Relaxed structures from a DFT study of these cases:
- methoxo(methyl)bis(methylcyclopentadienyl)hafnium adsorbed on a full inhibitor layer of butanal (bound by butanal → C4H7O* + ½ H2; 3.8 per nm²) on bare Ru(0001)
- the reaction [C4H7O]* + Hf(MeCp)2Me(OMe) → Me* + [C4H7O]Hf(MeCp)2(OMe)* (Hf(MeCp)2Me(OMe) = methoxo(methyl)bis(methylcyclopentadienyl)hafnium) at a full inhibitor layer of butanal (bound by butanal → C4H7O* + ½ H2; 3.8 per nm²) on bare Ru(0001)
- the reaction Hf(MeCp)2Me(OMe) → Hf(MeCp)2(OMe)* + Me* (Hf(MeCp)2Me(OMe) = methoxo(methyl)bis(methylcyclopentadienyl)hafnium) at a full inhibitor layer of butanal (bound by butanal → C4H7O* + ½ H2; 3.8 per nm²) on bare Ru(0001)
- the reaction Hf(MeCp)2Me(OMe) → C14H19HfO* + H* (by C-H scission; Hf(MeCp)2Me(OMe) = methoxo(methyl)bis(methylcyclopentadienyl)hafnium) at a full inhibitor layer of butanal (bound by butanal → C4H7O* + ½ H2; 3.8 per nm²) on bare Ru(0001)
- methoxo(methyl)bis(methylcyclopentadienyl)hafnium adsorbed on a full inhibitor layer of butanal (bound by butanal → C4H7O* + ½ H2; 3.8 per nm²), less one molecule per cell, on bare Ru(0001)
- the reaction [C4H7O]* + Hf(MeCp)2Me(OMe) → Me* + [C4H7O]Hf(MeCp)2(OMe)* (Hf(MeCp)2Me(OMe) = methoxo(methyl)bis(methylcyclopentadienyl)hafnium) at a full inhibitor layer of butanal (bound by butanal → C4H7O* + ½ H2; 3.8 per nm²), less one molecule per cell, on bare Ru(0001)
- the reaction Hf(MeCp)2Me(OMe) → C14H19HfO* + H* (by C-H scission; Hf(MeCp)2Me(OMe) = methoxo(methyl)bis(methylcyclopentadienyl)hafnium) at a full inhibitor layer of butanal (bound by butanal → C4H7O* + ½ H2; 3.8 per nm²), less one molecule per cell, on bare Ru(0001)

They can include metastable forms and reference structures, such as a clean host or a free molecule. Learned potentials proposed many of the starting structures, and made any amorphous part.

A slab (C38H62HfO7Ru100), relaxed in r2SCAN+rVV10 with the first 50 atoms held:
208
Lattice="13.485 0 0 -6.7425 11.6784 0 0 0 30" pbc="T T F"
Ru 0 1.557 6
Ru 2.697 1.557 6
Ru 5.394 1.557 6
Ru 8.091 1.557 6
Ru 10.788 1.557 6
Ru -1.349 3.893 6
Ru 1.348 3.893 6
Ru 4.045 3.893 6
Ru 6.742 3.893 6
Ru 9.439 3.893 6
Ru -2.697 6.229 6
Ru 0 6.229 6
Ru 2.697 6.229 6
Ru 5.394 6.229 6
Ru 8.091 6.229 6
Ru -4.046 8.564 6
Ru -1.349 8.564 6
Ru 1.348 8.564 6
Ru 4.045 8.564 6
Ru 6.742 8.564 6
Ru -5.394 10.9 6
Ru -2.697 10.9 6
Ru 0 10.9 6
Ru 2.697 10.9 6
Ru 5.394 10.9 6
Ru 1.348 0.779 8.126
Ru 4.045 0.779 8.126
Ru 6.742 0.779 8.126
Ru 9.439 0.779 8.126
Ru 12.136 0.779 8.126
Ru 0 3.114 8.126
Ru 2.697 3.114 8.126
Ru 5.394 3.114 8.126
Ru 8.091 3.114 8.126
Ru 10.788 3.114 8.126
Ru -1.349 5.45 8.126
Ru 1.348 5.45 8.126
Ru 4.045 5.45 8.126
Ru 6.742 5.45 8.126
Ru 9.439 5.45 8.126
Ru -2.697 7.786 8.126
Ru 0 7.786 8.126
Ru 2.697 7.786 8.126
Ru 5.394 7.786 8.126
Ru 8.091 7.786 8.126
Ru -4.046 10.121 8.126
Ru -1.349 10.121 8.126
Ru 1.348 10.121 8.126
Ru 4.045 10.121 8.126
Ru 6.742 10.121 8.126
Ru 8.091 1.558 10.233
Ru 10.804 1.552 10.214
Ru 4.045 3.889 10.239
Ru 9.445 3.878 10.238
Ru 0.001 6.221 10.238
Ru 2.686 6.24 10.247
Ru 8.068 6.24 10.235
Ru 6.726 8.536 10.248
Ru -1.355 8.563 10.232
Ru 1.343 8.559 10.25
Ru -5.399 10.894 10.228
Ru -0.014 10.912 10.237
Ru 2.704 10.884 10.227
Ru 5.364 10.893 10.236
Ru 0.004 1.552 10.252
Ru 2.688 1.551 10.266
Ru 5.395 1.554 10.257
Ru -1.345 3.881 10.267
Ru 1.354 3.881 10.251
Ru 6.738 3.902 10.286
Ru -2.689 6.235 10.274
Ru 5.406 6.234 10.26
Ru -4.045 8.558 10.266
Ru 4.052 8.558 10.264
Ru -2.7 10.905 10.261
Ru 1.316 0.722 12.304
Ru 12.118 0.75 12.268
Ru 6.778 0.781 12.282
Ru 2.748 3.117 12.299
Ru 5.33 3.13 12.293
Ru 8.15 3.11 12.273
Ru 10.732 3.095 12.299
Ru -1.305 5.435 12.298
Ru 9.44 5.448 12.276
Ru 1.275 5.456 12.291
Ru 4.016 5.471 12.267
Ru 0.01 7.778 12.293
Ru 2.689 7.817 12.309
Ru 8.095 7.759 12.325
Ru -4.09 10.122 12.294
Ru -1.324 10.128 12.292
Ru 1.356 10.126 12.251
Ru 6.719 10.121 12.278
Ru 4.058 10.155 12.285
Ru 9.418 0.714 12.36
Ru 4.006 0.758 12.444
Ru -0.052 3.054 12.408
Ru 6.75 5.41 12.43
Ru -2.677 7.77 12.388
Ru 5.286 7.838 12.515
C -5.576 10.723 13.967
O 9.467 2.879 14.1
O 4.206 3.163 14.096
O 0.156 5.309 14.102
H 3.31 5.309 14.135
H 9.105 5.409 14.166
C 8.088 5.97 14.153
H -0.332 7.866 14.235
C -1.311 8.477 14.165
C 8.385 0.685 14.271
H 7.412 1.23 14.257
O 8.146 7.288 14.32
C 4.004 7.438 14.275
O -1.177 9.783 14.288
H -4.659 10.193 14.315
H 1.164 0.039 14.434
C 9.523 1.552 14.359
C 4.497 1.885 14.401
C 0.355 4.004 14.396
H 3.104 8.108 14.363
H 7.045 10.174 14.403
H 1.082 10.287 14.544
C -0.706 3.089 14.558
H -1.705 3.526 14.607
C 6.965 5.242 14.649
C -2.493 7.804 14.598
C 3.5 0.944 14.675
H 2.507 1.394 14.695
H 7.253 3.113 14.667
C 5.182 8.166 14.713
H 5.495 1.719 14.807
H 1.333 3.768 14.826
C 3.705 6.067 14.867
H -3.243 8.514 14.944
H 10.37 1.231 14.969
H -1.884 5.763 15.005
H 6.06 7.574 14.957
H 12.503 0.998 15.069
H 6.284 5.931 15.132
C 1.577 11.106 15.1
H 4.592 5.614 15.298
H 2.595 10.759 15.301
C 6.979 3.908 15.356
H 0.563 1.685 15.535
C -0.508 1.906 15.471
H 1.675 6.526 15.479
C -2.393 6.592 15.497
O 5.088 9.292 15.479
H -1.998 11.17 15.637
H 5.947 3.701 15.654
H -3.402 6.257 15.741
H -3.685 10.811 15.773
C -2.971 11.633 15.779
C 2.608 6.173 15.924
H 8.11 8.834 15.872
H 6.552 0.134 16.108
H 8.91 4.12 16.336
H 2.418 5.201 16.386
C 0.762 11.35 16.368
C 7.889 3.822 16.582
H -0.602 7.166 16.586
H -6.089 11.37 16.558
H 2.923 6.869 16.702
H 11.363 2.426 16.833
C -1.651 6.938 16.791
H 2.484 9.129 16.787
C -1.051 2.203 16.869
H 7.923 2.79 16.946
C 7.897 9.211 16.861
H 0.541 10.426 16.903
H 8.031 0.344 17.049
H 3.644 11.558 16.974
C 3.7 0.654 17.139
H 8.119 6.503 17.135
H 4.482 1.413 17.23
C -5.982 10.53 17.226
H 2.737 1.155 17.279
H -0.549 3.075 17.298
H -2.093 7.814 17.276
H 7.529 4.449 17.398
H 12.583 1.355 17.542
H 5.189 5.152 17.489
H -1.681 6.102 17.496
Hf 5.486 9.115 17.505
O 5.384 7.184 17.616
C 3.036 9.509 17.631
C 3.656 10.781 17.723
C 7.933 8.422 18.026
H -2.923 11.613 17.953
C 8.342 6.995 18.08
C 5.075 5.968 18.212
H 9.419 6.912 18.252
H 4.04 5.946 18.578
C 7.285 10.543 18.616
C 3.33 8.803 18.813
H 7.837 6.456 18.881
H 3.02 7.794 19.039
C 4.318 10.847 18.965
H 5.737 5.759 19.061
C 7.507 9.23 19.106
H -6.476 11.4 19.207
H 11.595 0.023 19.348
C 4.143 9.614 19.643
H 7.417 8.907 20.134
C 4.617 9.282 21.02
H 4.9 8.231 21.108
H 5.478 9.89 21.301
H 3.829 9.471 21.754

A slab (C38H62HfO7Ru100), relaxed in r2SCAN+rVV10 with the first 50 atoms held:
208
Lattice="13.485 0 0 -6.7425 11.6784 0 0 0 30" pbc="T T F"
Ru 0 1.557 6
Ru 2.697 1.557 6
Ru 5.394 1.557 6
Ru 8.091 1.557 6
Ru 10.788 1.557 6
Ru -1.349 3.893 6
Ru 1.348 3.893 6
Ru 4.045 3.893 6
Ru 6.742 3.893 6
Ru 9.439 3.893 6
Ru -2.697 6.229 6
Ru 0 6.229 6
Ru 2.697 6.229 6
Ru 5.394 6.229 6
Ru 8.091 6.229 6
Ru -4.046 8.564 6
Ru -1.349 8.564 6
Ru 1.348 8.564 6
Ru 4.045 8.564 6
Ru 6.742 8.564 6
Ru -5.394 10.9 6
Ru -2.697 10.9 6
Ru 0 10.9 6
Ru 2.697 10.9 6
Ru 5.394 10.9 6
Ru 1.348 0.779 8.126
Ru 4.045 0.779 8.126
Ru 6.742 0.779 8.126
Ru 9.439 0.779 8.126
Ru 12.136 0.779 8.126
Ru 0 3.114 8.126
Ru 2.697 3.114 8.126
Ru 5.394 3.114 8.126
Ru 8.091 3.114 8.126
Ru 10.788 3.114 8.126
Ru -1.349 5.45 8.126
Ru 1.348 5.45 8.126
Ru 4.045 5.45 8.126
Ru 6.742 5.45 8.126
Ru 9.439 5.45 8.126
Ru -2.697 7.786 8.126
Ru 0 7.786 8.126
Ru 2.697 7.786 8.126
Ru 5.394 7.786 8.126
Ru 8.091 7.786 8.126
Ru -4.046 10.121 8.126
Ru -1.349 10.121 8.126
Ru 1.348 10.121 8.126
Ru 4.045 10.121 8.126
Ru 6.742 10.121 8.126
Ru 5.394 1.55 10.249
Ru 10.801 1.546 10.237
Ru 2.686 1.558 10.244
Ru 8.084 1.564 10.246
Ru 4.043 3.888 10.236
Ru -0.005 6.22 10.239
Ru 5.406 6.224 10.249
Ru 8.087 6.229 10.23
Ru -1.349 8.564 10.225
Ru 6.746 8.556 10.247
Ru -2.694 10.885 10.233
Ru -0.016 10.909 10.249
Ru 2.698 10.889 10.239
Ru 5.376 10.903 10.222
Ru -0.01 1.55 10.279
Ru -1.348 3.876 10.281
Ru 1.338 3.884 10.253
Ru 6.735 3.896 10.28
Ru 9.428 3.889 10.254
Ru -2.699 6.228 10.27
Ru 2.692 6.229 10.254
Ru -4.048 8.559 10.255
Ru 1.351 8.552 10.258
Ru 4.044 8.562 10.255
Ru -5.391 10.9 10.257
Ru 12.133 0.712 12.321
Ru 1.368 0.771 12.313
Ru 6.757 0.786 12.303
Ru 2.758 3.144 12.286
Ru 5.327 3.103 12.297
Ru 8.138 3.145 12.305
Ru 10.721 3.119 12.313
Ru -1.301 5.441 12.299
Ru 1.295 5.469 12.312
Ru 4.021 5.475 12.272
Ru 9.424 5.464 12.281
Ru 0.007 7.785 12.281
Ru 2.67 7.793 12.286
Ru 5.389 7.789 12.309
Ru 8.109 7.781 12.282
Ru -4.087 10.101 12.272
Ru -1.342 10.103 12.314
Ru 1.366 10.097 12.278
Ru 4.03 10.104 12.324
Ru 6.745 10.119 12.305
Ru 3.976 0.739 12.376
Ru 9.375 0.752 12.364
Ru -0.081 3.058 12.443
Ru 6.697 5.46 12.399
Ru -2.719 7.77 12.365
C 5.377 10.738 13.981
O 9.265 2.931 14.139
O 3.995 2.984 14.079
O 0.118 5.374 14.08
H 7.251 1.234 14.228
C 8.247 0.694 14.254
H 1.978 1.381 14.304
O 5.503 7.703 14.34
C -1.572 8.412 14.274
O -1.388 9.722 14.322
C 2.933 0.801 14.36
C 9.345 1.607 14.384
C 4.076 1.657 14.35
C 0.336 4.072 14.398
C 5.917 5.336 14.442
H -0.654 7.777 14.386
H 4.515 10.175 14.417
H 6.274 10.179 14.357
H 12.137 0.05 14.461
H 4.809 5.264 14.451
C 6.338 6.696 14.462
C -0.73 3.18 14.624
H -1.72 3.642 14.644
C -2.827 7.792 14.556
H 1.154 10.233 14.578
H 1.318 3.867 14.831
H 9.739 5.86 14.832
H 7.335 6.923 14.87
H -3.597 8.501 14.866
H 10.171 1.307 15.032
H 4.94 1.367 14.95
H 6.511 3.344 15.012
H -2.003 5.882 15.049
C 1.484 11.138 15.128
C -2.912 6.454 15.248
H -4.728 10.738 15.215
H -2.97 10.705 15.211
C 6.56 4.363 15.405
C -3.833 11.353 15.37
H 0.34 1.496 15.461
H 7.627 4.597 15.49
H 1.21 7.297 15.469
H 3.269 8.457 15.482
H 2.502 10.92 15.465
H 12.085 1.395 15.596
C -0.559 2.088 15.654
H -0.484 11.436 15.973
C 0.546 11.318 16.317
C 0.98 7.416 16.534
H 0.069 8.032 16.587
C 3.18 8.588 16.566
H 6.546 10.862 16.59
H 4.83 4.108 16.681
H -0.191 5.589 16.681
H 6.932 8.216 16.689
C 2.943 0.216 16.801
C 5.871 4.427 16.77
C -3.121 6.616 16.752
H 7.568 0.524 16.898
H 3.868 0.77 16.979
H 2.108 0.893 16.998
H 1.534 5.383 17.023
H -4.024 7.198 16.956
H 0.58 10.441 16.966
C -0.515 2.65 17.075
C 0.679 6.053 17.149
O 4.211 9.234 17.116
H 0.372 3.264 17.232
H 5.868 5.447 17.165
H -3.223 5.646 17.244
H -2.277 7.143 17.204
C 2.109 8.112 17.212
H -1.391 3.272 17.275
H 6.368 3.778 17.495
C 7.108 8.905 17.503
C 6.888 10.307 17.451
H -3.856 11.079 17.524
H -0.502 1.838 17.806
H 0.48 6.142 18.222
H 2.049 8.22 18.291
H 2.349 10.85 18.466
H 7.429 6.424 18.669
C 7.13 10.829 18.733
C 7.5 8.559 18.815
Hf 5.065 9.396 18.912
H 0.326 0.188 19.016
H 11.118 0.825 19.095
C 7.843 7.197 19.316
C 3.002 10.759 19.321
H 3.471 6.055 19.436
H 8.927 7.062 19.352
O 4.875 7.548 19.456
C 7.48 9.748 19.586
C 4.095 11.607 19.631
C 4.173 6.546 20.119
H 7.45 7.037 20.321
H 2.281 8.899 20.303
C 2.975 9.725 20.274
H 4.864 5.786 20.503
H 7.732 9.82 20.635
C 4.723 11.118 20.811
H -0.254 0.672 20.993
H 3.602 6.946 20.968
C 4.044 9.938 21.182
C 12.525 0.119 21.612
H 4.293 9.313 22.028
H 6.343 11.087 22.22
H 12.065 0.839 22.294

A slab (C24H42O6Ru100), relaxed in r2SCAN+rVV10 with the first 50 atoms held:
172
Lattice="13.485 0 0 -6.7425 11.6784 0 0 0 25" pbc="T T F"
Ru 0 1.557 6
Ru 2.697 1.557 6
Ru 5.394 1.557 6
Ru 8.091 1.557 6
Ru 10.788 1.557 6
Ru -1.349 3.893 6
Ru 1.348 3.893 6
Ru 4.045 3.893 6
Ru 6.742 3.893 6
Ru 9.439 3.893 6
Ru -2.697 6.229 6
Ru 0 6.229 6
Ru 2.697 6.229 6
Ru 5.394 6.229 6
Ru 8.091 6.229 6
Ru -4.046 8.564 6
Ru -1.349 8.564 6
Ru 1.348 8.564 6
Ru 4.045 8.564 6
Ru 6.742 8.564 6
Ru -5.394 10.9 6
Ru -2.697 10.9 6
Ru 0 10.9 6
Ru 2.697 10.9 6
Ru 5.394 10.9 6
Ru 1.348 0.779 8.126
Ru 4.045 0.779 8.126
Ru 6.742 0.779 8.126
Ru 9.439 0.779 8.126
Ru 12.136 0.779 8.126
Ru 0 3.114 8.126
Ru 2.697 3.114 8.126
Ru 5.394 3.114 8.126
Ru 8.091 3.114 8.126
Ru 10.788 3.114 8.126
Ru -1.349 5.45 8.126
Ru 1.348 5.45 8.126
Ru 4.045 5.45 8.126
Ru 6.742 5.45 8.126
Ru 9.439 5.45 8.126
Ru -2.697 7.786 8.126
Ru 0 7.786 8.126
Ru 2.697 7.786 8.126
Ru 5.394 7.786 8.126
Ru 8.091 7.786 8.126
Ru -4.046 10.121 8.126
Ru -1.349 10.121 8.126
Ru 1.348 10.121 8.126
Ru 4.045 10.121 8.126
Ru 6.742 10.121 8.126
Ru 10.8 1.544 10.235
Ru 2.685 1.557 10.24
Ru 5.388 1.552 10.247
Ru 8.084 1.563 10.246
Ru 4.043 3.89 10.238
Ru 9.426 3.89 10.248
Ru -0.001 6.222 10.242
Ru 5.4 6.225 10.248
Ru 8.091 6.225 10.221
Ru -1.349 8.563 10.233
Ru 6.741 8.559 10.239
Ru -2.697 10.884 10.232
Ru 2.709 10.888 10.249
Ru -0.009 1.543 10.266
Ru -1.354 3.878 10.269
Ru 1.338 3.887 10.251
Ru 6.731 3.891 10.277
Ru -2.702 6.23 10.268
Ru 2.685 6.224 10.274
Ru -4.047 8.56 10.26
Ru 1.344 8.556 10.266
Ru 4.05 8.572 10.265
Ru -5.4 10.901 10.265
Ru -0.023 10.912 10.257
Ru 5.366 10.902 10.259
Ru 12.143 0.734 12.302
Ru 1.348 0.759 12.315
Ru 6.755 0.793 12.301
Ru 2.752 3.144 12.283
Ru 5.319 3.106 12.301
Ru 8.138 3.147 12.292
Ru 10.722 3.124 12.308
Ru -1.304 5.435 12.294
Ru 1.28 5.447 12.323
Ru 4.038 5.455 12.273
Ru 9.426 5.466 12.275
Ru -0.009 7.779 12.289
Ru 2.683 7.786 12.325
Ru 5.449 7.791 12.289
Ru 8.11 7.787 12.271
Ru -4.095 10.099 12.277
Ru -1.352 10.102 12.319
Ru 1.321 10.124 12.269
Ru 6.752 10.131 12.277
Ru 3.972 0.743 12.376
Ru 9.381 0.755 12.362
Ru -0.081 3.054 12.399
Ru 6.706 5.456 12.392
Ru -2.709 7.764 12.374
Ru 4.021 10.096 12.379
O 9.261 2.949 14.128
O 3.926 2.967 14.094
O 0.044 5.297 14.096
H 3.491 7.643 14.06
C 8.18 0.754 14.232
H 7.204 1.336 14.176
C 2.869 0.772 14.329
H 1.908 1.346 14.266
O 5.854 7.732 14.291
C -1.569 8.395 14.29
O -1.406 9.708 14.325
C 4.003 1.641 14.368
C 9.304 1.628 14.388
C 0.228 3.987 14.403
H -0.639 7.775 14.415
O 3.808 9.705 14.366
C -0.852 3.084 14.508
H -1.841 3.553 14.541
C 5.961 5.325 14.457
H 4.852 5.352 14.48
C 6.542 6.624 14.471
C -2.818 7.763 14.572
H 1.003 10.318 14.562
C 3.197 8.579 14.66
H 9.771 5.818 14.842
H 12.204 1.005 14.923
H 6.386 3.269 14.925
H 1.187 3.756 14.875
H 7.534 6.733 14.932
H -3.594 8.466 14.875
H 4.851 1.353 14.993
H -4.714 10.587 14.974
H 10.107 1.303 15.051
H -1.976 5.864 15.08
C 1.354 11.212 15.112
H 2.138 6.274 15.213
H -2.983 10.739 15.243
C -2.895 6.424 15.266
C -3.927 11.285 15.292
H 0.31 1.526 15.4
C -0.732 1.85 15.367
C 6.548 4.261 15.356
H 7.634 4.391 15.395
H 2.361 10.97 15.45
C 2.501 8.282 15.779
H -0.616 11.579 15.935
C 1.955 6.929 16.073
H 0.863 6.973 16.177
C 0.406 11.427 16.286
H 2.417 9.044 16.551
C 2.553 0.059 16.73
H 4.865 4.122 16.712
H 1.599 0.582 16.827
C 12.247 2.109 16.786
H 11.201 2.427 16.778
C 5.941 4.309 16.756
C -3.12 6.579 16.77
H 7.454 0.619 16.874
H 0.396 10.552 16.94
H -4.049 7.116 16.977
H 3.34 0.735 17.071
H 6.094 5.286 17.219
H -2.301 7.141 17.226
H -0.656 2.904 17.259
H -3.178 5.603 17.258
H 3.632 6.222 17.251
C 2.549 6.319 17.343
H 12.327 1.212 17.403
H 6.391 3.552 17.402
H -4.212 10.878 17.403
H 2.13 5.328 17.535
H 2.344 6.945 18.215

A slab (C34H55HfO6Ru100), relaxed in r2SCAN+rVV10 with the first 50 atoms held:
196
Lattice="13.485 0 0 -6.7425 11.6784 0 0 0 27.5" pbc="T T F"
Ru 0 1.557 6
Ru 2.697 1.557 6
Ru 5.394 1.557 6
Ru 8.091 1.557 6
Ru 10.788 1.557 6
Ru -1.349 3.893 6
Ru 1.348 3.893 6
Ru 4.045 3.893 6
Ru 6.742 3.893 6
Ru 9.439 3.893 6
Ru -2.697 6.229 6
Ru 0 6.229 6
Ru 2.697 6.229 6
Ru 5.394 6.229 6
Ru 8.091 6.229 6
Ru -4.046 8.564 6
Ru -1.349 8.564 6
Ru 1.348 8.564 6
Ru 4.045 8.564 6
Ru 6.742 8.564 6
Ru -5.394 10.9 6
Ru -2.697 10.9 6
Ru 0 10.9 6
Ru 2.697 10.9 6
Ru 5.394 10.9 6
Ru 1.348 0.779 8.126
Ru 4.045 0.779 8.126
Ru 6.742 0.779 8.126
Ru 9.439 0.779 8.126
Ru 12.136 0.779 8.126
Ru 0 3.114 8.126
Ru 2.697 3.114 8.126
Ru 5.394 3.114 8.126
Ru 8.091 3.114 8.126
Ru 10.788 3.114 8.126
Ru -1.349 5.45 8.126
Ru 1.348 5.45 8.126
Ru 4.045 5.45 8.126
Ru 6.742 5.45 8.126
Ru 9.439 5.45 8.126
Ru -2.697 7.786 8.126
Ru 0 7.786 8.126
Ru 2.697 7.786 8.126
Ru 5.394 7.786 8.126
Ru 8.091 7.786 8.126
Ru -4.046 10.121 8.126
Ru -1.349 10.121 8.126
Ru 1.348 10.121 8.126
Ru 4.045 10.121 8.126
Ru 6.742 10.121 8.126
Ru 10.792 1.549 10.234
Ru 5.389 1.562 10.237
Ru 1.348 3.893 10.234
Ru -2.71 6.241 10.25
Ru 0.013 6.218 10.24
Ru 8.087 6.225 10.249
Ru -1.357 8.562 10.223
Ru 1.366 8.552 10.248
Ru 4.046 8.561 10.247
Ru 6.744 8.552 10.237
Ru 5.386 10.898 10.247
Ru 2.703 1.544 10.256
Ru -0.001 1.559 10.258
Ru 8.096 1.55 10.258
Ru -1.355 3.876 10.255
Ru 4.049 3.89 10.252
Ru 6.724 3.902 10.271
Ru 9.436 3.883 10.252
Ru 2.699 6.235 10.264
Ru 5.388 6.226 10.261
Ru -4.049 8.564 10.256
Ru -5.391 10.894 10.255
Ru -2.699 10.903 10.258
Ru -0.007 10.901 10.259
Ru 2.699 10.904 10.261
Ru 1.337 0.725 12.28
Ru 6.732 0.747 12.272
Ru 12.159 0.749 12.278
Ru 2.681 3.103 12.289
Ru 5.394 3.097 12.332
Ru 8.078 3.132 12.27
Ru 10.77 3.103 12.315
Ru -1.37 5.43 12.256
Ru 1.352 5.434 12.314
Ru 4.065 5.447 12.293
Ru 9.428 5.458 12.267
Ru 0.007 7.754 12.262
Ru 5.414 7.783 12.277
Ru 8.082 7.802 12.282
Ru -4.079 10.104 12.293
Ru -1.325 10.085 12.303
Ru 1.346 10.112 12.272
Ru 4.081 10.117 12.306
Ru 6.767 10.118 12.279
Ru 4.028 0.761 12.43
Ru 9.386 0.79 12.407
Ru -0.008 3.059 12.36
Ru 6.747 5.48 12.388
Ru -2.703 7.75 12.389
Ru 2.707 7.783 12.449
H -0.277 7.69 14.104
C -1.267 8.307 14.111
H 2.213 3.242 14.244
C 1.179 3.726 14.19
C 5.235 1.26 14.313
O 5.65 2.543 14.303
O 10.461 2.982 14.328
O 1.174 5.036 14.321
O -1.132 9.6 14.325
O 4.15 9.869 14.322
C 10.166 1.689 14.423
H -1.347 5.619 14.375
C 3.617 8.654 14.421
H 1.635 9.358 14.438
H 6.011 0.5 14.523
C 8.83 1.216 14.523
C 0.083 2.879 14.535
C -2.378 7.512 14.546
C 2.213 8.42 14.499
C 3.881 0.924 14.621
H 1.21 1.053 14.616
H 8.093 2.032 14.57
C 6.875 5.661 14.633
H 7.909 6.008 14.707
H 6.086 6.424 14.682
H 10.966 1.021 14.771
H 3.312 1.815 14.883
H -0.786 3.392 14.942
H -3.041 5.482 14.876
H 4.266 7.884 14.867
H 8.389 8.422 14.871
H -0.48 0.846 14.987
H 6.642 4.649 14.957
H 3.957 5.562 14.997
C -2.141 6.094 15.004
H -2.845 10.489 15.02
C 0.363 1.528 15.142
H -3.109 8.071 15.12
H 0.907 11.186 15.121
H 4.393 3.879 15.304
H 0.835 6.974 15.367
H -4.342 11.3 15.435
C -3.254 11.401 15.449
C 8.518 0.078 15.467
H 5.89 9.115 15.472
H 2.622 11.066 15.47
C 1.719 7.547 15.629
C 3.987 4.778 15.766
H 2.474 6.792 15.846
C 7.989 8.478 15.879
H 2.946 4.602 16.046
C 6.649 8.83 16.191
C -1.653 5.986 16.45
H 9.517 3.723 16.503
C 0.684 1.616 16.634
H -0.797 6.637 16.625
H -1.356 4.96 16.68
H 0.617 9.092 16.683
H 1.568 2.236 16.806
C 8.243 0.594 16.879
H 7.406 1.298 16.877
Hf 7.006 6.419 16.942
C 1.441 8.398 16.869
C -2.76 11.53 16.893
H -1.668 11.493 16.926
C 4.779 5.152 16.968
H 0.87 0.626 17.057
H -2.454 6.264 17.137
C 8.682 8.277 17.088
H 2.316 8.996 17.145
H -0.152 2.069 17.175
H 6.079 3.371 17.204
O 8.629 5.417 17.239
H -3.774 7.973 17.193
H 3.662 0.794 17.345
H 9.117 1.113 17.28
C 9.155 4.135 17.452
H -3.145 10.711 17.508
C 5.747 4.324 17.594
H 3.989 7.148 17.554
C 6.529 8.838 17.595
H 1.249 11.452 17.555
H 1.172 7.772 17.724
C 4.652 6.32 17.756
H 8.402 3.452 17.861
H 9.997 4.186 18.15
C 7.779 8.469 18.165
H 5.634 9.072 18.153
C 6.18 4.954 18.782
C 5.513 6.194 18.882
H 6.925 4.579 19.469
C 8.137 8.429 19.617
H 5.618 6.907 19.684
H 8.741 7.553 19.861
H -4.764 9.313 19.886
H 7.25 8.422 20.25
